Relaxed structures: SrZnC2O6

In SrZnC2O6, every C atom was replaced by Si or Ge. Each began in the structure of SrZnC2O6, and the atoms and the lattice relaxed within its symmetry.

SrZnC2O6 (R-3), relaxed in PBEsol (our DFT code):
{"group": "R-3", "cell": {"a": 4.899, "c": 16.574}, "sites": [["C", "6c", 0, 0, 0.2389], ["O", "18f", 0.0463, 0.2834, 0.2409], ["Sr", "3a", 0, 0, 0], ["Zn", "3b", 0, 0, 0.5]]}

SrZnC2O6 (R-3), relaxed in SOGGA (VASP):
{"group": "R-3", "cell": {"a": 4.906, "c": 16.533}, "sites": [["C", "6c", 0, 0, 0.2389], ["O", "18f", 0.0467, 0.284, 0.2409], ["Sr", "3a", 0, 0, 0], ["Zn", "3b", 0, 0, 0.5]]}

SrZnC2O6 (R-3), relaxed in r2SCAN+D3(BJ)-ATM (our DFT code):
{"group": "R-3", "cell": {"a": 4.9, "c": 16.549}, "sites": [["C", "6c", 0, 0, 0.2392], ["O", "18f", 0.0493, 0.6158, 0.9078], ["Sr", "3a", 0, 0, 0], ["Zn", "3b", 0, 0, 0.5]]}

SrZnC2O6 (R-3), relaxed in PBEsol+D3 (SIESTA):
{"group": "R-3", "cell": {"a": 4.907, "c": 16.337}, "sites": [["C", "6c", 0, 0, 0.2392], ["O", "18f", 0.0469, 0.2856, 0.2414], ["Sr", "3a", 0, 0, 0], ["Zn", "3b", 0, 0, 0.5]]}

SrZnSi2O6 (R-3), relaxed in PBEsol (our DFT code):
{"group": "R-3", "cell": {"a": 4.837, "c": 17.855}, "sites": [["O", "18f", 0.0033, 0.6272, 0.5555], ["Si", "6c", 0, 0, 0.1719], ["Sr", "3a", 0, 0, 0], ["Zn", "3b", 0, 0, 0.5]]}

SrZnSi2O6 (R-3), relaxed in r2SCAN (our DFT code):
{"group": "R-3", "cell": {"a": 4.832, "c": 17.95}, "sites": [["O", "18f", 0.0027, 0.6268, 0.5548], ["Si", "6c", 0, 0, 0.1719], ["Sr", "3a", 0, 0, 0], ["Zn", "3b", 0, 0, 0.5]]}

SrZnSi2O6 (R-3), relaxed in SOGGA (VASP):
{"group": "R-3", "cell": {"a": 4.835, "c": 17.878}, "sites": [["O", "18f", 0.0033, 0.3763, 0.5556], ["Si", "6c", 0, 0, 0.1717], ["Sr", "3a", 0, 0, 0], ["Zn", "3b", 0, 0, 0.5]]}

SrZnSi2O6 (R-3), relaxed in r2SCAN+D3(BJ)-ATM (our DFT code):
{"group": "R-3", "cell": {"a": 4.823, "c": 17.894}, "sites": [["O", "18f", 0.0026, 0.627, 0.555], ["Si", "6c", 0, 0, 0.1719], ["Sr", "3a", 0, 0, 0], ["Zn", "3b", 0, 0, 0.5]]}

SrZnSi2O6 (R-3), relaxed in PBEsol+D3 (SIESTA):
{"group": "R-3", "cell": {"a": 4.833, "c": 17.87}, "sites": [["O", "18f", 0.0033, 0.3749, 0.556], ["Si", "6c", 0, 0, 0.1715], ["Sr", "3a", 0, 0, 0], ["Zn", "3b", 0, 0, 0.5]]}

SrZnGe2O6 (R-3), relaxed in PBEsol (our DFT code):
{"group": "R-3", "cell": {"a": 5.052, "c": 17.932}, "sites": [["Ge", "6c", 0, 0, 0.1743], ["O", "18f", 0.0078, 0.6427, 0.5581], ["Sr", "3a", 0, 0, 0], ["Zn", "3b", 0, 0, 0.5]]}

SrZnGe2O6 (R-3), relaxed in r2SCAN (our DFT code):
{"group": "R-3", "cell": {"a": 5.044, "c": 18.031}, "sites": [["Ge", "6c", 0, 0, 0.1741], ["O", "18f", 0.0069, 0.6413, 0.5573], ["Sr", "3a", 0, 0, 0], ["Zn", "3b", 0, 0, 0.5]]}

SrZnGe2O6 (R-3), relaxed in SOGGA (VASP):
{"group": "R-3", "cell": {"a": 5.046, "c": 17.946}, "sites": [["Ge", "6c", 0, 0, 0.1742], ["O", "18f", 0.0075, 0.3653, 0.5581], ["Sr", "3a", 0, 0, 0], ["Zn", "3b", 0, 0, 0.5]]}

SrZnGe2O6 (R-3), relaxed in r2SCAN+D3(BJ)-ATM (our DFT code):
{"group": "R-3", "cell": {"a": 5.034, "c": 17.974}, "sites": [["Ge", "6c", 0, 0, 0.1741], ["O", "18f", 0.0068, 0.3653, 0.5575], ["Sr", "3a", 0, 0, 0], ["Zn", "3b", 0, 0, 0.5]]}

SrZnGe2O6 (R-3), relaxed in PBEsol+D3 (SIESTA):
{"group": "R-3", "cell": {"a": 5.063, "c": 17.893}, "sites": [["Ge", "6c", 0, 0, 0.175], ["O", "18f", 0.0084, 0.6461, 0.5589], ["Sr", "3a", 0, 0, 0], ["Zn", "3b", 0, 0, 0.5]]}

SrZnSi2O6 (R-3), held on the lattice of SrZnC2O6, relaxed in HSE06 (our DFT code):
{"group": "R-3", "cell": {"a": 4.91, "c": 16.806}, "sites": [["O", "18f", 0.0003, 0.6271, 0.557], ["Si", "6c", 0, 0, 0.1744], ["Sr", "3a", 0, 0, 0], ["Zn", "3b", 0, 0, 0.5]]}

SrZnSi2O6 (R-3), held on the lattice of SrZnC2O6, relaxed in PBEsol (our DFT code):
{"group": "R-3", "cell": {"a": 4.899, "c": 16.574}, "sites": [["O", "18f", 0.0003, 0.629, 0.4419], ["Si", "6c", 0, 0, 0.1747], ["Sr", "3a", 0, 0, 0], ["Zn", "3b", 0, 0, 0.5]]}

SrZnSi2O6 (R-3), held on the lattice of SrZnC2O6, relaxed in r2SCAN (our DFT code):
{"group": "R-3", "cell": {"a": 4.907, "c": 16.632}, "sites": [["O", "18f", 0.0012, 0.6292, 0.4425], ["Si", "6c", 0, 0, 0.1752], ["Sr", "3a", 0, 0, 0], ["Zn", "3b", 0, 0, 0.5]]}

SrZnSi2O6 (R-3), held on the lattice of SrZnC2O6, relaxed in SOGGA (VASP):
{"group": "R-3", "cell": {"a": 4.906, "c": 16.533}, "sites": [["O", "18f", 0.0004, 0.6291, 0.4417], ["Si", "6c", 0, 0, 0.1746], ["Sr", "3a", 0, 0, 0], ["Zn", "3b", 0, 0, 0.5]]}

SrZnSi2O6 (R-3), held on the lattice of SrZnC2O6, relaxed in r2SCAN+D3(BJ)-ATM (our DFT code):
{"group": "R-3", "cell": {"a": 4.9, "c": 16.55}, "sites": [["O", "18f", 0.0015, 0.6297, 0.4423], ["Si", "6c", 0, 0, 0.1753], ["Sr", "3a", 0, 0, 0], ["Zn", "3b", 0, 0, 0.5]]}

SrZnSi2O6 (R-3), held on the lattice of SrZnC2O6, relaxed in PBEsol+D3 (SIESTA):
{"group": "R-3", "cell": {"a": 4.907, "c": 16.336}, "sites": [["O", "18f", 0.0012, 0.6315, 0.4409], ["Si", "6c", 0, 0, 0.1749], ["Sr", "3a", 0, 0, 0], ["Zn", "3b", 0, 0, 0.5]]}
